Relaxed surfaces of MnCr3O6 (P21)

Miller indices refer to the conventional cell with roughly a = 5.3 Å, b = 4.9 Å, c = 7.4 Å, beta = 95.4°. A slab's termination, or an adsorbate's site, needn't be the most stable one. Unless it was free, the lattice is the bulk crystal's, which may come from another functional.

A (001) slab with H added as an adsorbate (6 Cr, 1 H, 2 Mn and 12 O atoms, net moment 1 μB), relaxed in r2SCAN with the first 10 atoms held:
21
Lattice="4.9149 0 0 0 5.3334 0 0 0 20.2647" pbc="T T F"
O 3.249 1.356 5.975
O 4.114 3.996 5.958
Mn 2.536 3.104 6.324
Cr 4.818 0.408 6.433
O 1.526 4.64 6.934
O 0.983 1.98 6.959
Cr 2.49 0.88 7.724
Cr 0.018 3.505 7.72
O 4.18 5.323 8.197
O 3.284 2.616 8.279
O 0.841 3.521 9.496
O 1.701 0.865 9.57
Cr 2.503 2.637 10.009
Cr 0.045 5.268 10.051
O 3.39 4.189 10.745
O 3.981 1.477 10.768
Cr 2.422 0.369 11.294
Mn 0.06 3.053 11.444
O 0.806 4.886 11.813
O 1.806 2.177 11.995
H 2.356 2.687 12.599

A (001) slab (6 Cr, 2 Mn and 12 O atoms), relaxed in r2SCAN with the first 10 atoms held:
20
Lattice="4.9149 0 0 0 5.3334 0 0 0 20.2647" pbc="T T F"
O 3.249 1.356 5.975
O 4.114 3.996 5.958
Mn 2.536 3.104 6.324
Cr 4.818 0.408 6.433
O 1.526 4.64 6.934
O 0.983 1.98 6.959
Cr 2.49 0.88 7.724
Cr 0.018 3.505 7.72
O 4.18 5.323 8.197
O 3.284 2.616 8.279
O 0.827 3.529 9.485
O 1.723 0.822 9.568
Cr 2.476 2.64 10.045
Cr 0.032 5.265 10.041
O 3.984 1.505 10.831
O 3.441 4.165 10.805
Cr 2.361 0.403 11.332
Mn 0.079 3.041 11.44
O 1.657 2.149 11.807
O 0.791 4.788 11.789

A (001) slab (6 Cr, 2 Mn and 12 O atoms), relaxed in HSE06+D4 with the first 10 atoms held:
20
Lattice="4.9149 0 0 0 5.3334 0 0 0 20.2647" pbc="T T F"
O 3.249 1.356 5.975
O 4.114 3.996 5.958
Mn 2.536 3.104 6.324
Cr 4.818 0.408 6.433
O 1.526 4.64 6.934
O 0.983 1.98 6.959
Cr 2.49 0.88 7.724
Cr 0.018 3.505 7.72
O 4.18 5.323 8.197
O 3.284 2.616 8.279
O 0.828 3.547 9.465
O 1.726 0.831 9.56
Cr 2.47 2.652 10.017
Cr 0.032 5.274 10.02
O 3.972 1.515 10.819
O 3.45 4.17 10.789
Cr 2.369 0.406 11.31
Mn 0.07 3.044 11.449
O 1.642 2.154 11.774
O 0.796 4.783 11.76

A (001) slab with H added as an adsorbate (6 Cr, 1 H, 2 Mn and 12 O atoms, net moment 1 μB), relaxed in HSE06+D4 with the first 10 atoms held:
21
Lattice="4.9149 0 0 0 5.3334 0 0 0 20.2647" pbc="T T F"
O 3.249 1.356 5.975
O 4.114 3.996 5.958
Mn 2.536 3.104 6.324
Cr 4.818 0.408 6.433
O 1.526 4.64 6.934
O 0.983 1.98 6.959
Cr 2.49 0.88 7.724
Cr 0.018 3.505 7.72
O 4.18 5.323 8.197
O 3.284 2.616 8.279
O 0.84 3.534 9.479
O 1.698 0.877 9.565
Cr 2.499 2.653 9.986
Cr 0.035 5.269 10.031
O 3.959 1.469 10.737
O 3.381 4.202 10.704
Cr 2.416 0.373 11.255
Mn 0.059 3.042 11.446
O 0.81 4.909 11.784
O 1.829 2.17 11.959
H 2.386 2.673 12.553
